Relaxed surfaces of MnFe3Ga2 (C2/c)

Miller indices refer to the conventional cell with roughly a = 10.4 Å, b = 8.2 Å, c = 8.8 Å, beta = 125.9°. A slab's termination, or an adsorbate's site, needn't be the most stable one. Unless it was free, the lattice is the bulk crystal's, which may come from another functional.

A (42-1) slab (60 Fe, 40 Ga and 20 Mn atoms, net moment 217.6 μB), relaxed in r2SCAN:
120
Lattice="8.2128 0 0 -0.0072 17.5622 0 0 0 22.8471" pbc="T T F"
Ga 1.987 8.845 6.95
Ga 4.133 13.249 7.021
Ga 8.097 13.202 7.046
Ga 1.912 0.066 7.079
Ga 3.988 4.322 7.125
Ga 0.066 4.463 7.056
Ga 6.174 8.829 7.071
Ga 6.224 17.483 7.117
Fe 1.949 2.944 7.167
Mn 6.101 5.888 7.239
Mn 2.039 11.812 7.193
Fe -0.003 16.065 7.214
Mn 4.033 16.171 7.193
Mn 4.122 1.486 7.263
Fe 6.196 3.117 7.327
Fe 2.082 6.027 7.282
Fe 0.032 7.405 7.326
Fe 4.104 10.216 7.348
Fe 6.078 11.734 7.327
Fe 8.128 1.613 7.37
Fe 4.047 7.524 7.358
Fe 8.137 10.324 7.365
Fe 1.972 14.61 7.422
Fe 6.166 14.71 7.413
Mn 8.207 0.014 9.309
Ga 2.045 1.534 9.279
Ga 6.124 1.474 9.296
Mn 2.034 4.433 9.255
Fe 6.128 4.384 9.327
Ga 4.122 5.872 9.291
Ga 8.142 5.872 9.334
Mn 2.038 7.429 9.341
Fe 6.123 7.468 9.339
Fe 8.139 8.832 9.254
Ga 1.996 10.232 9.274
Mn 4.063 11.796 9.342
Fe 8.205 11.825 9.272
Fe 6.183 13.217 9.309
Ga 4.092 14.623 9.304
Ga 8.168 14.691 9.319
Fe 2.088 16.143 9.291
Fe 4.06 0.033 9.384
Fe 4.137 3.006 9.423
Fe 8.144 3.001 9.387
Fe 4.132 8.901 9.353
Ga 6.167 10.286 9.378
Fe 1.965 13.261 9.382
Fe 6.074 16.174 9.416
Mn 2.028 0.109 11.428
Fe 6.171 0.154 11.413
Fe 4.15 1.558 11.41
Fe 8.151 1.577 11.418
Ga 2.044 3.014 11.413
Ga 6.146 3.052 11.434
Fe 0.04 4.488 11.429
Fe 4.04 4.508 11.438
Fe 2.019 5.912 11.434
Mn 6.162 5.957 11.419
Ga 4.045 7.426 11.403
Ga 0.043 7.471 11.382
Fe 4.123 10.271 11.41
Mn 8.18 10.359 11.383
Ga 2.112 11.762 11.4
Ga 6.071 11.866 11.447
Fe 4.06 13.356 11.437
Fe 6.096 14.678 11.367
Fe 2.07 14.79 11.387
Ga 4.138 16.202 11.444
Fe 6.113 8.838 11.46
Fe 2.087 8.95 11.48
Mn 0.003 13.268 11.465
Ga 8.14 16.156 11.465
Fe 4.053 3.059 13.424
Fe 2.109 7.454 13.431
Ga 0.048 0.193 13.513
Fe 2.062 1.682 13.52
Fe 0.046 3.065 13.46
Fe 4.13 6.032 13.463
Mn 8.196 6.051 13.538
Ga 0.015 8.936 13.528
Ga 4.091 9.005 13.543
Fe 2 10.41 13.538
Fe 6.218 10.366 13.465
Mn 4.12 11.831 13.505
Ga 2.016 13.341 13.469
Fe 4.051 14.726 13.494
Fe 2.06 16.16 13.508
Mn 6.145 16.199 13.506
Ga 4.069 0.193 13.556
Mn 6.156 1.633 13.592
Ga 6.145 4.531 13.569
Ga 2.067 4.592 13.551
Fe 6.095 7.485 13.556
Fe 8.19 11.802 13.575
Ga 6.187 13.395 13.574
Fe 0.044 14.795 13.593
Fe 2.017 8.918 15.434
Fe 6.211 9.018 15.425
Fe 1.994 2.948 15.52
Fe 0.062 4.452 15.477
Fe 2.105 11.894 15.52
Fe 0.046 13.304 15.482
Fe 4.079 13.411 15.499
Fe 4.136 16.104 15.489
Fe 8.151 16.222 15.521
Fe 6.108 0.039 15.565
Mn 2.089 0.177 15.608
Mn 4.068 4.579 15.585
Fe 8.186 7.563 15.633
Ga 4.202 1.743 15.722
Fe 6.241 3.122 15.681
Ga 1.959 6.144 15.73
Mn 4.15 7.457 15.654
Mn 6.144 11.815 15.654
Ga 8.124 1.603 15.792
Ga 6.278 6 15.768
Ga 0.086 10.426 15.801
Ga 4.05 10.379 15.826
Ga 2.009 14.798 15.776
Ga 6.196 14.782 15.898

A (023) slab (60 Fe, 40 Ga and 20 Mn atoms, net moment 219.2 μB), relaxed in r2SCAN:
120
Lattice="10.3299 0 0 0.018 14.216 0 0 0 22.6325" pbc="T T F"
Ga 0.023 0.028 7.063
Mn 6.178 2.388 7.135
Fe 8.834 2.416 7.109
Mn 4.246 4.756 7.135
Ga 5.21 7.147 7.135
Ga 7.808 7.196 7.103
Fe 0.897 9.522 7.093
Mn 3.544 9.491 7.112
Mn 6.862 11.863 7.109
Ga 5.192 0.01 7.181
Ga 7.79 0.077 7.237
Fe 3.498 2.278 7.201
Fe 1.587 4.752 7.189
Fe 9.428 4.752 7.159
Fe 6.928 4.878 7.219
Ga 2.618 7.063 7.176
Fe 6.214 9.405 7.206
Fe 8.731 9.528 7.227
Fe 1.671 11.821 7.179
Fe 9.5 11.894 7.23
Fe 4.194 11.955 7.187
Ga 2.598 14.191 7.178
Fe 1.001 2.349 7.272
Ga 0.043 7.119 7.258
Fe 4.316 1.188 9.217
Mn 9.471 1.176 9.247
Ga 7.772 3.491 9.231
Ga 2.624 3.604 9.248
Fe 6.012 5.942 9.184
Fe 6.889 8.248 9.223
Mn 1.709 8.332 9.22
Ga 5.19 10.676 9.205
Fe 8.616 12.967 9.232
Mn 0.906 13.066 9.249
Fe 3.56 13.083 9.221
Fe 6.822 1.161 9.315
Fe 1.788 1.258 9.295
Ga 0.012 3.602 9.286
Ga 5.198 3.556 9.32
Fe 0.979 5.882 9.262
Mn 8.645 5.926 9.261
Fe 3.492 5.98 9.312
Fe 4.347 8.295 9.292
Fe 9.403 8.36 9.258
Ga 0.047 10.64 9.287
Ga 7.749 10.643 9.313
Ga 2.636 10.73 9.294
Fe 6.075 13.051 9.316
Ga 0.009 7.117 11.245
Ga 5.178 0.043 11.328
Ga 7.796 0.018 11.292
Fe 6.151 2.33 11.325
Fe 0.888 2.376 11.261
Mn 3.509 2.356 11.343
Fe 8.676 2.416 11.345
Fe 1.69 4.706 11.287
Fe 4.215 4.791 11.308
Mn 6.857 4.765 11.29
Ga 2.57 7.104 11.34
Ga 5.188 7.079 11.304
Ga 7.771 7.179 11.337
Fe 3.481 9.42 11.287
Mn 6.096 9.492 11.315
Fe 8.743 9.509 11.288
Fe 1.641 11.828 11.344
Mn 4.288 11.846 11.318
Fe 6.903 11.918 11.346
Fe 9.441 11.854 11.262
Ga 2.613 14.158 11.296
Ga 0.027 0.004 11.387
Fe 9.478 4.746 11.372
Fe 0.942 9.483 11.37
Fe 6.874 1.142 13.321
Ga 0.024 3.52 13.347
Ga 5.168 3.566 13.313
Fe 8.577 5.864 13.338
Fe 3.544 5.96 13.318
Fe 4.309 8.286 13.317
Ga 7.748 10.607 13.338
Ga 2.635 10.694 13.319
Ga 10.337 10.698 13.345
Fe 6.037 13.042 13.34
Mn 1.721 1.196 13.371
Fe 4.354 1.18 13.449
Fe 9.387 1.239 13.371
Ga 7.742 3.517 13.385
Ga 2.594 3.63 13.402
Mn 0.895 5.946 13.386
Fe 6.05 5.933 13.416
Fe 6.824 8.254 13.412
Mn 9.478 8.271 13.384
Fe 1.768 8.37 13.4
Ga 5.194 10.661 13.427
Fe 0.981 12.977 13.374
Mn 8.675 13.005 13.413
Fe 3.495 13.09 13.409
Ga 10.323 0.003 15.375
Fe 3.438 2.243 15.413
Fe 8.779 2.37 15.443
Fe 6.867 4.843 15.432
Fe 9.365 4.772 15.361
Ga 2.576 7.044 15.396
Fe 0.884 9.444 15.402
Fe 6.19 9.383 15.446
Fe 1.653 11.81 15.405
Fe 4.17 11.932 15.426
Ga 7.748 0.059 15.457
Fe 0.938 2.37 15.474
Mn 6.12 2.366 15.497
Fe 1.532 4.706 15.524
Mn 4.188 4.734 15.498
Ga 5.174 7.112 15.451
Ga 7.786 7.146 15.455
Mn 3.522 9.474 15.524
Fe 8.713 9.517 15.454
Mn 6.84 11.846 15.521
Fe 9.487 11.815 15.54
Ga 2.576 14.142 15.53
Ga 5.174 14.19 15.498
Ga 0.013 7.094 15.569

A (10-1) slab (36 Fe, 24 Ga and 12 Mn atoms, net moment 127.2 μB), relaxed in r2SCAN:
72
Lattice="8.205 0 0 0 8.8024 0 0 0 24.7796" pbc="T T F"
Ga 3.006 0.065 7.007
Ga 5.066 4.386 6.966
Ga 1.097 4.466 7.007
Ga 7.242 8.787 6.966
Mn 5.153 1.443 7.128
Mn 7.155 5.845 7.128
Fe 0.986 1.51 7.241
Fe 3.116 5.911 7.241
Fe 3.022 2.916 7.317
Fe 7.23 3.047 7.317
Fe 1.08 7.317 7.317
Fe 5.077 7.449 7.317
Fe 1.064 0.048 9.169
Ga 5.094 3.016 9.237
Fe 3.038 4.449 9.169
Ga 7.213 7.417 9.237
Fe 3.095 1.405 9.263
Mn 7.168 1.447 9.258
Ga 1.061 2.989 9.27
Fe 7.217 4.364 9.281
Fe 1.007 5.806 9.263
Mn 5.14 5.848 9.258
Ga 3.041 7.39 9.27
Fe 5.09 8.765 9.281
Ga 0.991 1.393 11.317
Ga 5.164 1.453 11.325
Mn 3.06 2.932 11.319
Ga 3.112 5.795 11.317
Ga 7.143 5.854 11.325
Mn 1.042 7.333 11.319
Fe 3.119 0.011 11.369
Fe 7.204 2.959 11.359
Fe 5.176 4.331 11.425
Fe 0.983 4.412 11.369
Fe 5.103 7.36 11.359
Fe 7.132 8.733 11.425
Fe 3.119 1.349 13.411
Fe 7.132 1.43 13.355
Fe 5.103 2.802 13.42
Fe 0.983 5.75 13.411
Fe 5.176 5.831 13.355
Fe 7.204 7.203 13.42
Mn 1.042 2.829 13.46
Ga 7.143 4.308 13.455
Ga 3.112 4.368 13.463
Mn 3.06 7.23 13.46
Ga 5.164 8.709 13.455
Ga 0.991 8.769 13.463
Fe 5.09 1.397 15.498
Ga 7.213 2.746 15.542
Ga 3.041 2.772 15.509
Mn 5.14 4.315 15.521
Fe 1.007 4.356 15.517
Fe 7.217 5.798 15.498
Ga 5.094 7.147 15.542
Ga 1.061 7.173 15.509
Mn 7.168 8.716 15.521
Fe 3.095 8.757 15.517
Fe 1.064 1.312 15.61
Fe 3.038 5.713 15.61
Fe 5.077 2.714 17.462
Fe 1.08 2.845 17.463
Fe 3.116 4.251 17.538
Fe 7.23 7.115 17.462
Fe 3.022 7.246 17.463
Fe 0.986 8.652 17.538
Mn 7.155 4.318 17.651
Mn 5.153 8.719 17.651
Ga 3.006 1.295 17.773
Ga 7.242 1.375 17.814
Ga 1.097 5.696 17.773
Ga 5.066 5.777 17.814

A (010) slab (36 Fe, 24 Ga and 12 Mn atoms, net moment 129.3 μB), relaxed in r2SCAN:
72
Lattice="8.7812 0 0 -2.7265 8.3695 0 0 0 24.6278" pbc="T T F"
Fe 1.097 0.49 7.084
Mn 4.853 1.685 7.085
Ga 0.035 3.16 7.069
Ga 1.629 5.209 7.069
Mn 5.592 6.685 7.085
Fe 0.567 7.88 7.084
Ga 7.381 1.025 7.216
Fe 6.403 3.821 7.177
Fe 4.043 4.548 7.177
Ga 3.064 7.345 7.216
Fe 2.448 2.598 7.26
Fe -0.784 5.771 7.26
Ga 3.002 0.992 9.2
Mn 0.525 1.728 9.236
Fe 6.843 2.494 9.207
Fe 2.022 3.921 9.218
Fe -0.358 4.448 9.218
Fe 3.602 5.876 9.207
Mn 1.139 6.641 9.236
Ga -1.338 7.377 9.2
Fe 5.446 0.41 9.27
Ga 4.435 3.133 9.274
Ga 6.01 5.236 9.274
Fe 5 7.959 9.27
Ga 7.366 1.049 11.248
Fe 6.358 3.754 11.238
Fe 4.087 4.616 11.238
Ga 3.08 7.321 11.248
Fe 1.022 0.324 11.327
Fe 4.94 1.666 11.303
Mn 2.516 2.482 11.271
Mn -0.852 5.887 11.271
Fe 5.505 6.704 11.303
Fe 0.642 8.046 11.327
Ga 0.038 3.168 11.35
Ga 1.626 5.202 11.35
Fe 5.413 0.324 13.301
Fe 0.55 1.666 13.325
Ga 4.428 3.168 13.278
Ga 6.017 5.202 13.278
Fe 1.114 6.704 13.325
Fe 5.032 8.046 13.301
Ga 2.975 1.049 13.379
Mn 6.907 2.482 13.357
Fe 1.968 3.754 13.39
Fe -0.304 4.616 13.39
Mn 3.538 5.887 13.357
Ga -1.311 7.321 13.379
Fe 1.055 0.41 15.358
Ga 7.393 0.992 15.428
Mn 4.916 1.728 15.392
Fe 2.452 2.494 15.421
Ga 0.045 3.133 15.353
Fe 6.412 3.921 15.41
Fe 4.033 4.448 15.41
Ga 1.619 5.236 15.353
Fe -0.788 5.876 15.421
Mn 5.53 6.641 15.392
Ga 3.052 7.377 15.428
Fe 0.609 7.959 15.358
Ga 2.99 1.025 17.412
Fe 6.839 2.598 17.367
Fe 3.607 5.771 17.367
Ga -1.326 7.345 17.412
Fe 5.488 0.49 17.544
Mn 0.463 1.685 17.542
Fe 2.012 3.821 17.451
Fe -0.348 4.548 17.451
Mn 1.202 6.685 17.542
Fe 4.958 7.88 17.544
Ga 4.426 3.16 17.559
Ga 6.02 5.209 17.559

A (11-1) slab (24 Fe, 16 Ga and 8 Mn atoms, net moment 86.9 μB), relaxed in r2SCAN with the first 24 atoms held:
48
Lattice="6.596 0 0 -2.5375 7.8109 0 0 0 24.5892" pbc="T T F"
Fe 5.195 0.658 10.131
Fe 2.474 1.85 10.098
Ga -0.107 3.211 10.072
Fe 3.987 4.503 10.079
Fe 1.144 5.816 10.15
Ga -1.357 7.108 10.157
Ga 3.177 6.407 11.53
Fe 0.639 7.775 11.477
Fe 0.478 1.301 11.569
Ga 4.438 2.564 11.567
Mn 1.9 3.858 11.568
Fe -0.786 5.076 11.597
Ga 2.473 1.813 13.049
Fe -0.194 3.149 12.992
Ga 1.166 5.854 13.032
Mn -1.413 7.112 13.006
Mn 5.051 0.555 13.075
Fe 3.833 4.518 13.089
Fe 4.425 2.591 14.484
Mn 1.738 3.809 14.513
Ga -0.8 5.103 14.515
Fe 3.161 6.366 14.512
Ga 0.462 1.26 14.552
Fe 0.462 7.703 14.604
Mn 2.592 1.919 7.026
Mn -0.149 3.199 7.115
Ga 5.328 0.667 7.204
Ga 4.049 4.553 7.188
Fe 1.198 5.806 7.201
Fe -1.482 7.068 7.266
Fe 0.637 1.226 8.635
Fe -0.66 5.245 8.627
Ga 0.694 7.783 8.641
Fe 4.454 2.538 8.704
Ga 1.987 3.892 8.672
Mn 3.165 6.428 8.677
Ga 4.972 0.562 15.944
Fe 2.531 1.863 15.987
Fe -0.385 3.155 16.032
Ga 3.728 4.464 16.042
Fe 1.227 5.84 15.99
Fe -1.577 6.988 15.992
Fe -0.676 5.165 17.349
Fe 4.352 2.513 17.423
Ga 1.582 3.751 17.398
Fe 3.087 6.471 17.399
Ga 0.346 7.667 17.446
Mn 0.469 1.225 17.517

A (100) slab (36 Fe, 24 Ga and 12 Mn atoms, net moment 127.4 μB), relaxed in r2SCAN:
72
Lattice="8.205 0 0 0 8.7812 0 0 0 26.0551" pbc="T T F"
Mn 1.054 3.996 7.186
Mn 7.151 8.387 7.186
Fe 5.116 4.101 7.271
Fe 3.089 8.492 7.271
Ga 0.986 1.309 7.715
Ga 5.133 1.456 7.691
Ga 7.219 5.699 7.715
Ga 3.072 5.847 7.691
Fe 7.113 3.285 8.4
Fe 1.092 7.676 8.4
Fe 3.161 3.428 8.542
Fe 5.044 7.819 8.542
Fe 3.102 1.067 9.202
Fe 5.103 5.458 9.202
Fe 7.121 1.049 9.308
Fe 1.084 5.44 9.308
Ga 0.987 2.927 9.802
Ga 7.218 7.318 9.802
Ga 5.18 2.966 9.892
Ga 3.025 7.357 9.892
Mn 1.039 0.492 10.563
Fe 5.088 0.57 10.551
Mn 7.166 4.883 10.563
Fe 3.117 4.961 10.551
Mn 3.058 2.527 11.314
Mn 5.147 6.918 11.314
Fe 7.206 2.469 11.357
Fe 0.999 6.86 11.357
Ga 3.107 0.032 12.027
Ga 7.14 0.037 11.963
Ga 1.065 4.428 11.963
Ga 5.098 4.423 12.027
Fe 5.171 1.972 12.62
Fe 3.034 6.362 12.62
Fe 0.983 2.004 12.715
Fe 7.222 6.395 12.715
Fe 7.222 4.051 13.34
Fe 0.983 8.441 13.34
Fe 3.034 4.083 13.435
Fe 5.171 8.474 13.435
Ga 3.107 1.632 14.028
Ga 5.098 6.023 14.028
Ga 7.14 1.627 14.092
Ga 1.065 6.017 14.092
Mn 5.147 3.528 14.741
Fe 0.999 3.585 14.699
Mn 3.058 7.918 14.741
Fe 7.206 7.976 14.699
Fe 5.088 1.094 15.504
Mn 1.039 1.172 15.492
Fe 3.117 5.485 15.504
Mn 7.166 5.562 15.492
Ga 3.025 3.089 16.163
Ga 5.18 7.479 16.163
Ga 7.218 3.128 16.253
Ga 0.987 7.518 16.253
Fe 7.121 0.615 16.747
Fe 1.084 5.005 16.747
Fe 3.102 0.597 16.853
Fe 5.103 4.988 16.853
Fe 5.044 2.627 17.514
Fe 3.161 7.017 17.514
Fe 1.092 2.77 17.655
Fe 7.113 7.16 17.655
Ga 0.986 0.355 18.34
Ga 7.219 4.746 18.34
Ga 5.133 0.208 18.364
Ga 3.072 4.598 18.364
Fe 3.089 1.954 18.784
Fe 5.116 6.344 18.784
Mn 7.151 2.059 18.869
Mn 1.054 6.449 18.869

A (31-1) slab (48 Fe, 32 Ga and 16 Mn atoms, net moment 170.8 μB), relaxed in r2SCAN:
96
Lattice="8.2128 0 0 2.0535 11.8413 0 0 0 26.6796" pbc="T T F"
Ga 8.164 3.33 7.268
Fe 6.169 4.713 7.559
Fe 1.935 4.782 7.567
Mn 4.076 6.311 7.692
Ga 1.93 7.653 7.681
Fe 8.139 6.151 7.799
Ga 6.179 7.676 7.761
Fe 4.022 8.953 8.357
Fe 8.21 8.998 8.387
Fe 2.031 10.372 8.404
Mn 6.09 10.474 8.399
Ga 1.917 0.039 8.524
Ga 8.253 11.757 8.558
Mn 4.092 1.455 8.908
Fe 8.121 1.471 8.936
Fe 1.877 2.865 9.11
Ga 4.028 4.128 9.051
Fe 6.233 2.975 9.267
Ga 8.235 4.398 9.628
Fe 2.101 5.851 9.675
Mn 6.066 5.799 9.752
Fe 8.229 7.19 10.009
Fe 4.041 7.29 10.067
Ga 2.003 8.64 10.192
Ga 6.158 8.621 10.262
Fe 4.132 10.094 10.487
Fe 8.143 10.098 10.606
Mn 2.045 11.513 10.71
Fe 6.119 11.497 10.799
Ga 2.07 1.155 10.934
Ga 6.109 1.104 10.953
Fe 8.163 2.507 11.31
Fe 4.14 2.605 11.311
Fe 6.189 3.919 11.492
Mn 2.009 3.997 11.482
Ga 4.141 5.33 11.625
Ga 8.129 5.499 11.902
Mn 2.074 6.889 12.089
Fe 6.085 6.946 12.105
Fe 8.124 8.284 12.247
Fe 4.141 8.408 12.294
Ga 1.977 9.697 12.52
Ga 6.189 9.809 12.673
Mn 4.063 11.242 12.828
Fe 8.234 11.281 12.812
Fe 4.152 0.809 13.061
Fe 8.142 0.841 13.089
Ga 2.052 2.211 13.33
Ga 6.138 2.283 13.349
Fe 4.038 3.685 13.619
Fe 8.261 3.653 13.591
Fe 2.01 5.055 13.868
Mn 6.181 5.093 13.851
Ga 4.055 6.526 14.007
Ga 8.267 6.639 14.16
Fe 6.103 7.928 14.386
Fe 2.12 8.052 14.433
Fe 4.158 9.39 14.575
Mn 8.17 9.447 14.59
Ga 2.115 10.836 14.778
Ga 6.102 11.005 15.054
Mn 6.181 0.497 15.198
Fe 2.001 0.575 15.187
Fe 4.05 1.889 15.368
Fe 8.24 1.987 15.37
Ga 6.121 3.339 15.746
Ga 2.081 3.389 15.727
Fe 4.125 4.838 15.88
Mn 8.199 4.822 15.969
Fe 2.101 6.237 16.074
Fe 6.111 6.241 16.192
Ga 4.085 7.714 16.418
Ga 8.24 7.695 16.488
Fe 6.202 9.046 16.613
Fe 2.015 9.145 16.671
Mn 4.178 10.536 16.928
Fe 8.143 10.484 17.005
Ga 8.168 0.096 17.052
Fe 1.957 1.519 17.412
Ga 4.162 0.366 17.629
Fe 6.313 1.629 17.57
Fe 8.282 3.023 17.744
Mn 4.098 3.039 17.772
Ga 1.991 4.579 18.122
Ga 6.273 4.455 18.156
Mn 4.153 5.861 18.28
Fe 8.213 5.963 18.275
Fe 2.034 7.337 18.293
Fe 6.222 7.382 18.323
Ga 4.065 8.659 18.918
Fe 2.105 10.184 18.88
Ga 8.313 8.682 18.998
Mn 6.167 10.024 18.988
Fe 4.074 11.622 19.12
Fe 8.309 11.553 19.112
Ga 8.239 1.164 19.412

A (42-3) slab (60 Fe, 40 Ga and 20 Mn atoms, net moment 213 μB), relaxed in r2SCAN:
120
Lattice="8.2128 0 0 -0.0381 17.5833 0 0 0 24.0374" pbc="T T F"
Mn 5.138 5.419 7.223
Mn 3.028 9.796 7.226
Fe 3.149 1.084 7.291
Fe 7.136 1.106 7.264
Fe 1.015 5.489 7.336
Fe 7.16 9.826 7.283
Fe 5.188 14.203 7.285
Fe 0.908 14.292 7.286
Ga 1.052 2.837 7.704
Ga 5.123 2.759 7.735
Ga 7.195 7.219 7.739
Ga 1.013 11.606 7.728
Ga 5.084 11.568 7.7
Ga 3.074 15.986 7.699
Ga 7.14 16.058 7.677
Ga 3.077 7.092 7.784
Fe 5.152 0.377 8.424
Fe 3.011 4.66 8.449
Mn 3.039 13.531 8.446
Mn 1.028 0.354 8.468
Fe 5.178 9.183 8.547
Fe 7.243 4.788 8.571
Fe 0.902 9.202 8.556
Fe 7.153 13.713 8.554
Fe 7.243 2.413 9.234
Fe 3.027 2.383 9.295
Fe 0.983 6.854 9.309
Fe 5.165 6.86 9.333
Mn 7.157 11.219 9.302
Fe 1.013 15.518 9.287
Mn 5.104 15.568 9.312
Fe 3.048 11.177 9.378
Ga 1.063 4.342 9.927
Ga 5.099 4.322 9.854
Ga 3.052 8.701 9.871
Ga 5.114 13.015 9.912
Ga 0.975 13.064 9.933
Ga 3.12 17.461 9.887
Ga 7.094 17.483 9.899
Ga 7.15 8.685 9.978
Fe 7.181 6.277 10.537
Mn 5.159 1.859 10.596
Fe 1 1.958 10.597
Mn 3.074 6.244 10.616
Fe 1.034 10.63 10.639
Fe 5.071 10.581 10.575
Fe 2.991 15.066 10.643
Fe 7.218 15.06 10.636
Fe 3.11 3.827 11.35
Fe 1.064 8.299 11.329
Fe 3.017 12.725 11.337
Mn 0.996 17.116 11.328
Mn 7.167 3.886 11.351
Fe 5.04 8.28 11.364
Fe 7.185 12.743 11.38
Fe 5.107 17.06 11.43
Ga 3.053 1.411 12.003
Ga 7.219 1.375 12.034
Ga 5.182 5.804 12
Ga 0.954 5.864 12.037
Ga 3.084 10.256 12.035
Ga 7.13 10.293 12.003
Ga 5.1 14.62 11.963
Ga 0.998 14.631 12.074
Fe 0.991 12.191 12.607
Fe 1.096 3.388 12.673
Fe 5.072 3.369 12.708
Fe 3.026 7.841 12.688
Mn 7.183 7.782 12.686
Mn 5.102 12.135 12.71
Fe 3.082 16.526 12.7
Fe 7.127 16.508 12.658
Fe 5.103 1.038 13.398
Mn 3.062 5.424 13.422
Fe 5.137 9.71 13.44
Mn 0.977 9.809 13.441
Fe 3.108 14.185 13.394
Fe 7.094 14.191 13.402
Fe 1.065 1.087 13.462
Fe 7.168 5.39 13.501
Ga 7.199 2.982 14.059
Ga 5.074 7.326 14.11
Ga 7.217 11.768 14.139
Ga 0.984 16.236 14.125
Ga 5.123 16.187 14.104
Ga 3.085 2.966 14.166
Ga 1.038 7.345 14.183
Ga 2.979 11.79 14.151
Mn 7.193 0.448 14.736
Fe 3.089 0.49 14.659
Fe 0.972 4.808 14.704
Fe 5.153 4.814 14.728
Fe 3.109 9.285 14.742
Mn 0.994 13.683 14.726
Fe 7.107 9.255 14.804
Fe 5.085 13.733 14.751
Fe 0.958 2.484 15.49
Fe 5.235 2.466 15.481
Fe 7.106 6.879 15.466
Fe 7.159 15.538 15.483
Fe 3.125 7.007 15.589
Fe 0.985 11.291 15.614
Mn 5.108 11.314 15.57
Mn 3.059 15.72 15.591
Ga 1.053 0.099 16.337
Ga 5.124 0.062 16.309
Ga 7.155 4.448 16.298
Ga 3.06 4.576 16.253
Ga 5.085 8.83 16.333
Ga 1.014 8.909 16.302
Ga 3.024 13.265 16.339
Ga 7.172 13.193 16.36
Fe 5.122 6.179 16.701
Fe 2.987 10.584 16.747
Fe 7.19 1.842 16.755
Mn 3.108 1.871 16.811
Mn 0.999 6.249 16.815
Fe 7.213 10.561 16.774
Fe 0.911 15.048 16.753
Fe 5.191 14.959 16.752

A (31-2) slab (48 Fe, 32 Ga and 16 Mn atoms, net moment 169.7 μB), relaxed in r2SCAN:
96
Lattice="8.2128 0 0 -2.0761 11.853 0 0 0 26.953" pbc="T T F"
Ga 5.149 10.622 7.185
Fe 7.209 1.266 7.29
Mn 5.126 7.962 7.581
Fe 5.122 5.216 7.941
Mn 1.015 5.283 7.896
Ga 1.053 2.678 8.006
Ga 5.127 2.695 7.952
Fe 0.944 0.238 8.336
Fe 5.255 0.226 8.354
Ga -0.949 6.914 8.64
Ga 3.009 6.856 8.644
Fe 3.277 9.549 8.627
Fe -1.215 9.573 8.665
Fe 3.125 4.309 9.082
Fe 7.112 4.42 9.111
Ga 1.013 11.067 9.137
Fe 3.112 1.821 9.325
Fe 7.156 2.007 9.51
Mn 1.038 8.613 9.685
Ga 5.15 11.27 9.73
Fe 5.111 8.81 9.989
Mn 5.139 6.239 10.18
Fe 1.024 6.197 10.273
Ga 5.12 3.636 10.398
Ga 1.004 3.719 10.403
Fe 5.14 1.177 10.551
Mn 1.016 1.174 10.686
Fe -0.943 10.48 10.863
Mn 2.999 10.508 10.884
Ga 3.071 7.875 11.111
Ga -1.023 7.962 11.119
Fe 3.037 5.357 11.325
Fe 7.232 5.459 11.422
Fe 3.013 2.93 11.676
Fe 7.224 3.05 11.727
Ga 3.144 0.347 11.751
Ga 7.099 0.535 12.004
Fe 0.948 9.764 12.192
Fe 5.196 9.851 12.195
Fe 0.99 7.381 12.484
Fe 5.175 7.385 12.505
Ga 5.116 4.835 12.645
Ga 1.054 4.882 12.801
Mn 5.143 2.265 12.915
Fe 0.982 2.391 12.986
Mn -1.036 11.689 13.235
Fe 3.024 11.611 13.296
Ga 3.077 9.136 13.41
Ga -1.055 9.114 13.543
Fe -1.001 6.639 13.657
Mn 3.058 6.562 13.718
Fe 3.117 4.006 13.967
Mn 7.169 4.133 14.038
Ga 3.045 1.515 14.152
Ga 7.196 1.563 14.308
Fe 5.061 10.866 14.448
Fe 1.033 10.87 14.469
Fe 5.039 8.4 14.758
Fe 1.074 8.487 14.761
Ga 5.213 5.863 14.949
Fe 5.087 3.348 15.226
Ga 0.955 6.051 15.202
Fe 1.085 3.467 15.277
Fe 5.08 0.938 15.531
Fe 1.062 1.041 15.628
Ga 3.045 10.289 15.834
Ga -1.048 10.376 15.842
Mn -0.976 7.743 16.069
Fe 2.965 7.771 16.09
Mn 3.083 5.224 16.267
Fe 7.171 5.22 16.402
Ga 3.095 2.678 16.55
Ga 7.192 2.762 16.555
Fe 3.074 0.201 16.68
Mn 7.172 0.159 16.773
Fe 5.125 9.441 16.964
Ga 5.085 6.98 17.223
Mn 0.985 9.637 17.268
Fe 5.155 4.39 17.443
Fe 0.987 4.577 17.628
Fe 5.2 1.977 17.842
Ga 1.01 7.183 17.816
Fe 0.974 2.088 17.871
Fe -1.254 8.702 18.326
Fe 3.237 8.677 18.288
Ga 2.972 11.336 18.313
Ga -0.987 11.395 18.309
Fe 3.155 6.16 18.617
Fe 7.057 6.171 18.599
Ga 3.045 3.72 18.947
Fe 7.189 1.182 19.012
Ga 7.184 3.702 19.001
Mn 3.084 1.115 19.057
Mn 5.109 10.289 19.372
Fe 5.102 5.131 19.663
Ga 5.086 7.629 19.768
